Relaxed structures: In0.4375Ga0.5625As0.5625P0.4375/In0.375Ga0.625As on InP(001)

Each layer is strained to the substrate's lattice, and an alloy is one quasirandom cell.

A superlattice of the two layers (As38Ga30In18P10), relaxed in r2SCAN:
96
Lattice="8.3226 0 0 0 8.3226 0 0 0 34.067" pbc="T T T"
In 8.293 4.21 0.643
Ga 4.183 4.228 0.668
Ga 4.172 8.248 0.702
Ga 8.304 8.252 0.703
As 2.174 4.275 2.049
P 2.089 8.195 1.962
P 6.222 8.278 2.032
As 6.139 4.18 2.141
In 2.133 2.014 3.389
Ga 6.184 1.992 3.384
Ga 2.082 6.302 3.413
Ga 6.239 6.308 3.435
P 0.005 6.27 4.636
As 8.214 2.059 4.743
As 4.155 6.277 4.839
As 4.265 2.047 4.943
Ga 4.2 4.202 6.249
In 8.284 4.247 6.178
In 0.007 8.243 6.235
Ga 4.149 8.283 6.29
As 2.158 4.166 7.629
P 2.174 8.302 7.601
As 6.147 8.203 7.711
As 6.166 4.285 7.753
In 2.096 2.007 9.13
In 6.234 2.053 9.166
In 2.129 6.299 9.168
Ga 6.193 6.282 9.218
P 8.22 6.353 10.496
P 0.011 1.945 10.597
P 4.264 6.269 10.637
As 4.155 2.059 10.752
In 8.292 4.177 11.867
Ga 4.196 4.25 11.947
Ga 8.284 8.279 11.937
Ga 4.194 8.237 12.04
P 2.053 8.197 13.225
As 2.164 4.275 13.287
P 6.265 8.308 13.342
As 6.162 4.16 13.395
In 2.108 2.021 14.642
Ga 6.215 2.017 14.691
Ga 2.042 6.296 14.665
Ga 6.278 6.292 14.682
P 0.002 6.189 15.953
As 4.159 6.286 16.019
As 8.237 2.154 16.085
As 4.245 2.04 16.18
Ga 4.178 4.226 17.413
Ga 8.308 4.269 17.379
In 8.309 8.239 17.486
Ga 4.178 8.258 17.507
As 2.076 4.265 18.757
As 6.249 4.288 18.79
As 2.185 8.222 18.928
As 6.14 8.207 18.962
In 2.111 2.131 20.308
In 6.214 2.134 20.311
Ga 2.117 6.192 20.315
Ga 6.21 6.195 20.353
As 0.01 6.23 21.657
As 0.002 2.08 21.818
As 4.154 6.128 21.773
As 4.161 2.194 21.919
In 0.003 4.197 23.316
Ga 4.159 4.195 23.318
In 0.004 8.276 23.316
In 4.159 8.291 23.312
As 2.185 4.178 24.788
As 6.139 4.18 24.785
As 2.084 8.319 24.909
As 6.24 8.318 24.904
Ga 2.116 2.128 26.209
Ga 6.207 2.128 26.208
Ga 2.116 6.208 26.2
Ga 6.207 6.208 26.199
As 0.002 2.207 27.535
As 0.001 6.133 27.491
As 4.16 2.098 27.645
As 4.161 6.23 27.599
Ga 0.001 4.2 28.997
Ga 4.16 4.196 29.02
In 0.004 8.307 28.953
Ga 4.159 8.293 28.968
As 2.076 4.247 30.398
As 6.246 4.242 30.387
As 2.185 8.24 30.41
As 6.139 8.246 30.395
Ga 6.213 6.257 31.824
In 2.121 2.073 31.895
In 6.2 2.071 31.89
Ga 2.111 6.255 31.856
As 8.304 6.346 33.177
As 4.183 6.237 33.271
As 8.32 1.956 33.396
As 4.162 2.078 33.517
